Relaxed crystal structures

SrPbGaTaO6 (R3), relaxed in r2SCAN:
{"group": "R3", "cell": {"a": 5.602, "c": 13.68}, "sites": [["Pb", "3a", 0, 0, 0.264], ["Sr", "3a", 0, 0, 0.7644], ["Ga", "3a", 0, 0, 0.0144], ["Ta", "3a", 0, 0, 0.5142], ["O", "9b", 0.1971, 0.3335, 0.0978], ["O", "9b", 0.8042, 0.6663, 0.9311]]}

La2GaAlO6 (R-3), relaxed in HSEsol:
{"group": "R-3", "cell": {"a": 5.401, "c": 13.093}, "sites": [["La", "6c", 0, 0, 0.2502], ["Ga", "3a", 0, 0, 0], ["Al", "3b", 0, 0, 0.5], ["O", "18f", 0.2192, 0.3395, 0.0846]]}

Ba4Pb2Ga3Ta3O18 (Imm2), relaxed in r2SCAN:
{"group": "Imm2", "cell": {"a": 24.059, "b": 5.674, "c": 5.68}, "sites": [["Ba", "4c", 0.0842, 0, 0.5], ["Ba", "4c", 0.4158, 0, 0.4989], ["Pb", "4c", 0.25, 0, 0.5278], ["Ga", "2a", 0, 0, -0.0007], ["Ga", "4c", 0.3322, 0, 0.0037], ["Ta", "2b", 0, 0.5, 0.4988], ["Ta", "4c", 0.1683, 0, 0.002], ["O", "4c", 0.085, 0, 0.9993], ["O", "4c", 0.2505, 0, 0.9883], ["O", "4c", 0.4168, 0, 0.9987], ["O", "4d", 0, 0.2514, 0.2502], ["O", "4d", 0, 0.2513, 0.7475], ["O", "8e", 0.1681, 0.2504, 0.2447], ["O", "8e", 0.168, 0.2469, 0.7472]]}

Ba2GaNbO6 (P-3m1), relaxed in r2SCAN:
{"group": "P-3m1", "cell": {"a": 5.774, "c": 14.091}, "sites": [["Ba", "2c", 0, 0, 0.2507], ["Ba", "2d", "1/3", "2/3", 0.1012], ["Ba", "2d", "1/3", "2/3", 0.4043], ["Nb", "1a", 0, 0, 0], ["Ga", "1b", 0, 0, 0.5], ["Ga", "2d", "1/3", "2/3", 0.8497], ["Nb", "2d", "1/3", "2/3", 0.6554], ["O", "6i", 0.5148, 0.4852, 0.2509], ["O", "6i", 0.8357, 0.1643, 0.0807], ["O", "6i", 0.834, 0.166, 0.4191]]}

Ba2GaNbO6 (P63/mmc), relaxed in r2SCAN:
{"group": "P6_3/mmc", "cell": {"a": 5.747, "c": 18.886}, "sites": [["Ba", "2a", 0, 0, 0], ["Ba", "4f", "1/3", "2/3", 0.1432], ["Ba", "2d", "1/3", "2/3", 0.75], ["Ga", "4e", 0, 0, 0.1827], ["Nb", "4f", "1/3", "2/3", 0.564], ["O", "6g", 0.5, 0, 0], ["O", "12k", 0.8312, 0.6624, 0.1205], ["O", "6h", 0.1528, 0.3056, 0.25]]}
